Relaxed structures: Pm-3m ZrRh3(100) on F-43m InAs(100)

5 cells of ZrRh3(100) on 4 of InAs(100), with [02-1] along [01-1]; the film is strained by −1.8% and −1.8% in the plane and +1.9% along its normal. The learned potential PET-MAD placed the film on the substrate, for up to three pairs of terminations. DFT then relaxed up to 6 Å on each side of the interface, with the rest of the substrate held and the rest of the film rigid, and the same atoms of each slab alone.

The interface (32 As, 32 In, 45 Rh and 15 Zr atoms), relaxed in r2SCAN+rVV10:
124
Lattice="0 8.6093 0 -8.6093 0 0 0 0 46.08" pbc="T T F"
In -4.298 4.301 6.505
In -8.603 8.605 6.505
As -6.111 0.003 6.631
As -2.489 0.003 6.63
As -6.793 4.307 6.63
As -1.806 4.308 6.631
In -6.456 2.156 8.231
In -2.152 2.154 8.23
In -6.457 6.458 8.23
In -2.151 6.461 8.231
As 0 2.145 9.766
As -4.304 2.159 9.767
As -4.305 6.45 9.766
As 0 6.464 9.767
In -4.305 0 11.276
In 0 0 11.276
In -4.305 4.305 11.276
In 0 4.305 11.276
As -6.457 0 12.798
As -2.152 0 12.798
As -6.457 4.305 12.798
As -2.152 4.305 12.798
In -6.457 2.152 14.32
In -2.152 2.152 14.32
In -6.457 6.457 14.32
In -2.152 6.457 14.32
As -4.305 2.152 15.842
As 0 2.152 15.842
As -4.305 6.457 15.842
As 0 6.457 15.842
In -4.305 0 17.363
In 0 0 17.363
In -4.305 4.305 17.363
In 0 4.305 17.363
As -6.457 0 18.885
As -2.152 0 18.885
As -6.457 4.305 18.885
As -2.152 4.305 18.885
In -6.457 2.152 20.407
In -2.152 2.152 20.407
In -6.457 6.457 20.407
In -2.152 6.457 20.407
As -4.305 2.152 21.929
As 0 2.152 21.929
As -4.305 6.457 21.929
As 0 6.457 21.929
In -4.305 0 23.451
In 0 0 23.451
In -4.305 4.305 23.451
In 0 4.305 23.451
As -2.108 3.869 24.941
As -2.181 0.119 25.007
As -6.484 4.449 24.987
As -6.395 8.213 24.98
In -2.339 6.276 25.928
In -6.728 2.021 25.965
In -2.469 0.892 27.577
In -1.056 3.575 27.561
In -6.776 5.199 27.58
In -5.41 7.892 27.577
As -8.246 0.716 28.12
As -3.938 5.038 28.074
As -5.093 2.155 28.168
As -0.793 6.432 28.157
Rh -3.132 3.033 29.289
Rh -7.459 7.323 29.315
Rh -4.054 0.41 29.636
Rh -5.738 3.899 29.673
Rh -8.357 4.707 29.672
Rh -1.465 8.171 29.678
Rh -6.643 1.303 29.772
Rh -0.609 2.159 29.776
Rh -2.335 5.593 29.786
Rh -4.898 6.473 29.783
Rh -2.346 1.31 31.65
Zr -8.39 0.396 31.711
Zr -4.855 2.172 31.689
Rh -7.489 3.021 31.656
Zr -1.481 3.901 31.722
Rh -4.07 4.726 31.686
Zr -6.65 5.631 31.683
Rh -0.583 6.456 31.665
Zr -3.195 7.323 31.695
Rh -5.786 8.203 31.668
Rh -4.053 0.444 33.668
Rh -6.63 1.304 33.668
Rh -0.604 2.155 33.658
Rh -3.193 3.016 33.678
Rh -5.78 3.879 33.67
Rh -8.346 4.733 33.666
Rh -2.328 5.6 33.67
Rh -4.921 6.467 33.668
Rh -7.494 7.322 33.682
Rh -1.47 8.186 33.675
Zr -8.357 0.439 35.648
Zr -4.913 2.161 35.648
Zr -1.469 3.882 35.648
Zr -6.635 5.604 35.648
Zr -3.191 7.326 35.648
Rh -2.33 1.298 35.666
Rh -7.496 3.02 35.666
Rh -4.052 4.742 35.666
Rh -0.608 6.464 35.666
Rh -5.774 8.185 35.666
Rh -4.051 0.438 37.665
Rh -6.633 1.298 37.664
Rh -0.608 2.159 37.665
Rh -3.19 3.02 37.664
Rh -5.773 3.881 37.665
Rh -8.355 4.742 37.664
Rh -2.33 5.603 37.665
Rh -4.912 6.464 37.664
Rh -7.495 7.325 37.665
Rh -1.468 8.186 37.664
Zr -8.354 0.437 39.563
Rh -2.327 1.299 39.623
Zr -4.91 2.159 39.563
Rh -7.492 3.021 39.623
Zr -1.467 3.881 39.563
Rh -4.049 4.742 39.623
Zr -6.632 5.603 39.563
Rh -0.605 6.464 39.623
Zr -3.189 7.325 39.563
Rh -5.771 8.186 39.623

The strained slab of Pm-3m ZrRh3(100) alone (45 Rh and 15 Zr atoms), relaxed in r2SCAN+rVV10:
60
Lattice="0 8.6093 0 -8.6093 0 0 0 0 23.04" pbc="T T F"
Rh -4.056 0.426 6.566
Rh -6.639 1.287 6.566
Rh -0.612 2.148 6.566
Rh -3.195 3.009 6.566
Rh -5.778 3.87 6.566
Rh -8.361 4.731 6.566
Rh -2.334 5.591 6.566
Rh -4.917 6.452 6.566
Rh -7.5 7.314 6.566
Rh -1.473 8.174 6.567
Zr -8.361 0.426 8.463
Rh -2.334 1.287 8.518
Zr -4.917 2.148 8.464
Rh -7.5 3.009 8.518
Zr -1.473 3.87 8.463
Rh -4.056 4.731 8.518
Zr -6.639 5.592 8.463
Rh -0.612 6.453 8.518
Zr -3.195 7.314 8.463
Rh -5.778 8.175 8.518
Rh -4.056 0.426 10.473
Rh -6.639 1.287 10.473
Rh -0.613 2.148 10.473
Rh -3.195 3.009 10.473
Rh -5.778 3.87 10.473
Rh -8.361 4.731 10.473
Rh -2.334 5.592 10.473
Rh -4.917 6.453 10.473
Rh -7.5 7.314 10.473
Rh -1.473 8.174 10.473
Zr -8.361 0.427 12.457
Rh -2.334 1.286 12.475
Zr -4.917 2.149 12.457
Rh -7.5 3.008 12.475
Zr -1.474 3.871 12.457
Rh -4.056 4.73 12.475
Zr -6.639 5.593 12.457
Rh -0.613 6.452 12.475
Zr -3.196 7.315 12.457
Rh -5.778 8.174 12.475
Rh -4.056 0.426 14.474
Rh -6.638 1.287 14.474
Rh -0.612 2.148 14.474
Rh -3.194 3.009 14.474
Rh -5.778 3.87 14.474
Rh -8.359 4.73 14.474
Rh -2.334 5.591 14.474
Rh -4.916 6.452 14.474
Rh -7.499 7.313 14.474
Rh -1.472 8.174 14.474
Zr -8.358 0.426 16.372
Rh -2.331 1.287 16.432
Zr -4.915 2.148 16.372
Rh -7.497 3.009 16.432
Zr -1.471 3.869 16.372
Rh -4.053 4.731 16.432
Zr -6.636 5.591 16.372
Rh -0.609 6.453 16.432
Zr -3.193 7.313 16.372
Rh -5.775 8.175 16.432

The interface (32 As, 32 In, 45 Rh and 15 Zr atoms), relaxed in r2SCAN+rVV10:
124
Lattice="0 8.6093 0 -8.6093 0 0 0 0 50.4" pbc="T T F"
As -2.156 0.004 7.574
As -6.461 4.309 7.574
In -2.152 1.643 9.505
In -6.458 2.656 9.491
In -6.457 5.948 9.505
In -2.154 6.961 9.491
As -8.605 2.158 10.945
As -4.31 2.157 10.943
As -4.301 6.463 10.945
As -0.005 6.462 10.943
In -8.585 0.006 12.492
In -4.329 0.006 12.492
In -4.281 4.311 12.492
In -0.025 4.31 12.492
As -6.457 0 14.004
As -2.152 0 14.004
As -6.457 4.305 14.004
As -2.152 4.305 14.004
In -6.457 2.152 15.526
In -2.152 2.152 15.526
In -6.457 6.457 15.526
In -2.152 6.457 15.526
As -4.305 2.152 17.048
As 0 2.152 17.048
As -4.305 6.457 17.048
As 0 6.457 17.048
In -4.305 0 18.57
In 0 0 18.57
In -4.305 4.305 18.57
In 0 4.305 18.57
As -6.457 0 20.092
As -2.152 0 20.092
As -6.457 4.305 20.092
As -2.152 4.305 20.092
In -6.457 2.152 21.614
In -2.152 2.152 21.614
In -6.457 6.457 21.614
In -2.152 6.457 21.614
As -4.305 2.152 23.136
As 0 2.152 23.136
As -4.305 6.457 23.136
As 0 6.457 23.136
In -4.305 0 24.658
In 0 0 24.658
In -4.305 4.305 24.658
In 0 4.305 24.658
As -6.457 0 26.18
As -2.152 0 26.18
As -6.457 4.305 26.18
As -2.152 4.305 26.18
In -6.442 2.113 27.72
In -2.214 2.193 27.703
In -2.106 6.419 27.705
In -6.492 6.498 27.694
As -0.039 2.108 29.186
As -4.306 6.503 29.153
As -4.309 2.11 29.285
As -8.579 6.303 29.282
In -4.871 4.372 30.633
In -0.563 8.527 30.64
In -3.695 8.49 30.833
In -7.987 4.079 30.855
As -6.406 0.482 31.677
As -2.089 4.811 31.681
Rh -2.025 0.55 32.887
Rh -1.15 3.001 32.897
Rh -6.315 4.785 32.908
Rh -0.231 5.74 32.931
Rh -2.902 6.646 32.918
Rh -5.441 7.262 32.898
Rh -4.543 1.397 32.971
Rh -7.184 2.325 32.95
Rh -3.795 3.901 33.034
Rh -8.133 8.242 33.055
Rh -6.316 0.498 34.9
Rh -8.057 3.982 34.935
Zr -1.996 4.822 34.86
Rh -4.602 5.665 34.943
Zr -3.768 8.278 34.948
Zr -0.268 1.381 34.971
Rh -2.856 2.223 34.953
Zr -5.504 3.083 34.975
Zr -7.162 6.526 34.98
Rh -1.183 7.412 34.961
Rh -2.024 0.512 36.934
Rh -4.604 1.375 36.929
Rh -7.187 2.231 36.927
Rh -1.16 3.106 36.931
Rh -3.732 3.958 36.922
Rh -6.324 4.816 36.932
Rh -0.31 5.681 36.932
Rh -2.884 6.531 36.936
Rh -5.46 7.399 36.927
Rh -8.047 8.257 36.917
Rh -6.325 0.512 38.924
Zr -0.299 1.374 38.906
Rh -2.882 2.234 38.924
Zr -5.464 3.096 38.906
Rh -8.047 3.955 38.924
Zr -2.021 4.818 38.906
Rh -4.603 5.677 38.924
Zr -7.186 6.54 38.906
Rh -1.16 7.399 38.924
Zr -3.743 8.262 38.906
Rh -2.019 0.512 40.923
Rh -4.603 1.373 40.923
Rh -7.185 2.234 40.923
Rh -1.159 3.095 40.923
Rh -3.741 3.956 40.923
Rh -6.325 4.817 40.923
Rh -0.297 5.678 40.923
Rh -2.881 6.539 40.923
Rh -5.463 7.399 40.923
Rh -8.046 8.26 40.923
Zr -0.296 1.373 42.821
Zr -5.462 3.095 42.821
Zr -2.018 4.816 42.821
Zr -7.184 6.538 42.821
Zr -3.74 8.26 42.821
Rh -6.322 0.512 42.881
Rh -2.878 2.234 42.881
Rh -8.044 3.956 42.881
Rh -4.6 5.678 42.881
Rh -1.156 7.4 42.881

The interface (32 As, 32 In, 45 Rh and 15 Zr atoms), relaxed in r2SCAN+rVV10:
124
Lattice="0 8.6093 0 -8.6093 0 0 0 0 50.4" pbc="T T F"
As -2.156 0.004 7.434
As -6.461 4.309 7.434
In -2.152 1.643 9.365
In -6.458 2.656 9.351
In -6.457 5.948 9.365
In -2.154 6.961 9.351
As -8.605 2.158 10.805
As -4.31 2.157 10.803
As -4.301 6.463 10.805
As -0.005 6.462 10.803
In -8.585 0.006 12.352
In -4.329 0.006 12.352
In -4.281 4.311 12.352
In -0.025 4.31 12.352
As -6.457 0 13.864
As -2.152 0 13.864
As -6.457 4.305 13.864
As -2.152 4.305 13.864
In -6.457 2.152 15.386
In -2.152 2.152 15.386
In -6.457 6.457 15.386
In -2.152 6.457 15.386
As -4.305 2.152 16.908
As 0 2.152 16.908
As -4.305 6.457 16.908
As 0 6.457 16.908
In -4.305 0 18.43
In 0 0 18.43
In -4.305 4.305 18.43
In 0 4.305 18.43
As -6.457 0 19.952
As -2.152 0 19.952
As -6.457 4.305 19.952
As -2.152 4.305 19.952
In -6.457 2.152 21.474
In -2.152 2.152 21.474
In -6.457 6.457 21.474
In -2.152 6.457 21.474
As -4.305 2.152 22.996
As 0 2.152 22.996
As -4.305 6.457 22.996
As 0 6.457 22.996
In -4.305 0 24.518
In 0 0 24.518
In -4.305 4.305 24.518
In 0 4.305 24.518
As -6.457 0 26.04
As -2.152 0 26.04
As -6.457 4.305 26.04
As -2.152 4.305 26.04
In -6.449 2.11 27.563
In -2.173 2.203 27.579
In -2.132 6.407 27.58
In -6.468 6.499 27.561
As -0.008 1.92 29.067
As -4.335 2.366 29.099
As -8.577 6.226 29.101
As -4.301 6.683 29.063
In -3.742 0.245 30.616
In -8.097 3.973 30.636
In -4.841 4.621 30.613
In -0.551 8.344 30.616
As -6.45 0.051 31.406
As -2.158 4.357 31.434
Rh -6.448 4.344 32.892
Rh -4.778 0.841 33.141
Rh -8.108 7.854 33.142
Zr -2.138 0.051 33.248
Zr -7.364 1.874 33.223
Rh -1.308 2.709 33.157
Rh -2.97 6.001 33.165
Zr -5.525 6.818 33.213
Zr -3.925 3.37 33.285
Zr -0.358 5.334 33.276
Rh -6.443 0.044 35.137
Rh -0.41 0.919 35.124
Rh -2.996 1.75 35.136
Rh -5.626 2.613 35.15
Rh -8.162 3.53 35.138
Rh -4.729 5.174 35.136
Rh -7.264 6.086 35.146
Rh -1.282 6.954 35.135
Rh -3.869 7.784 35.123
Rh -2.139 4.351 35.161
Zr -2.14 0.047 37.14
Zr -7.309 1.765 37.143
Rh -1.276 2.635 37.15
Zr -3.859 3.49 37.142
Zr -0.42 5.213 37.142
Rh -3.004 6.068 37.149
Zr -5.579 6.937 37.143
Rh -8.161 7.793 37.149
Rh -4.727 0.908 37.151
Rh -6.445 4.351 37.153
Rh -6.445 0.047 39.134
Rh -0.418 0.907 39.133
Rh -3.001 1.769 39.134
Rh -5.583 2.629 39.133
Rh -8.166 3.49 39.134
Rh -2.14 4.351 39.133
Rh -4.723 5.212 39.134
Rh -7.305 6.073 39.133
Rh -1.279 6.934 39.134
Rh -3.861 7.795 39.133
Zr -2.14 0.048 41.114
Rh -4.723 0.907 41.132
Zr -7.306 1.77 41.114
Rh -1.28 2.629 41.132
Zr -3.862 3.492 41.114
Rh -6.445 4.351 41.132
Zr -0.418 5.213 41.114
Rh -3.001 6.073 41.132
Zr -5.584 6.935 41.114
Rh -8.167 7.795 41.132
Rh -6.443 0.046 43.013
Rh -0.414 0.903 43.012
Rh -3 1.768 43.013
Rh -5.579 2.625 43.012
Rh -8.165 3.49 43.013
Rh -2.136 4.347 43.012
Rh -4.721 5.211 43.013
Rh -7.301 6.069 43.012
Rh -1.278 6.933 43.013
Rh -3.858 7.791 43.012

The strained slab of Pm-3m ZrRh3(100) alone (45 Rh and 15 Zr atoms), relaxed in r2SCAN+rVV10:
60
Lattice="0 8.6093 0 -8.6093 0 0 0 0 23.04" pbc="T T F"
Zr -2.14 0.048 6.646
Rh -4.723 0.909 6.598
Zr -7.305 1.77 6.646
Rh -1.279 2.631 6.598
Zr -3.862 3.492 6.646
Rh -6.444 4.353 6.598
Zr -0.418 5.213 6.646
Rh -3.001 6.075 6.598
Zr -5.583 6.935 6.646
Rh -8.166 7.796 6.598
Rh -6.444 0.048 8.56
Rh -0.418 0.909 8.56
Rh -3.001 1.77 8.56
Rh -5.584 2.631 8.56
Rh -8.166 3.492 8.56
Rh -2.14 4.353 8.56
Rh -4.723 5.214 8.56
Rh -7.305 6.075 8.56
Rh -1.279 6.936 8.56
Rh -3.862 7.796 8.56
Zr -2.14 0.049 10.548
Zr -7.306 1.77 10.548
Zr -3.862 3.492 10.548
Zr -0.418 5.214 10.548
Zr -5.584 6.936 10.548
Rh -4.723 0.909 10.571
Rh -1.279 2.631 10.571
Rh -6.444 4.353 10.571
Rh -3.001 6.075 10.571
Rh -8.166 7.797 10.571
Rh -6.445 0.049 12.552
Rh -0.418 0.909 12.551
Rh -3.001 1.771 12.552
Rh -5.584 2.631 12.551
Rh -8.167 3.493 12.552
Rh -2.14 4.353 12.551
Rh -4.723 5.215 12.552
Rh -7.306 6.075 12.551
Rh -1.28 6.936 12.552
Rh -3.862 7.797 12.551
Zr -2.141 0.05 14.532
Zr -7.306 1.772 14.532
Zr -3.862 3.494 14.532
Zr -0.419 5.216 14.532
Zr -5.584 6.937 14.532
Rh -4.724 0.91 14.55
Rh -1.28 2.631 14.55
Rh -6.446 4.353 14.55
Rh -3.002 6.075 14.55
Rh -8.168 7.797 14.55
Rh -6.444 0.048 16.43
Rh -0.414 0.905 16.43
Rh -3 1.77 16.43
Rh -5.58 2.627 16.43
Rh -8.166 3.492 16.43
Rh -2.136 4.349 16.43
Rh -4.722 5.213 16.43
Rh -7.302 6.071 16.43
Rh -1.278 6.935 16.43
Rh -3.858 7.793 16.43
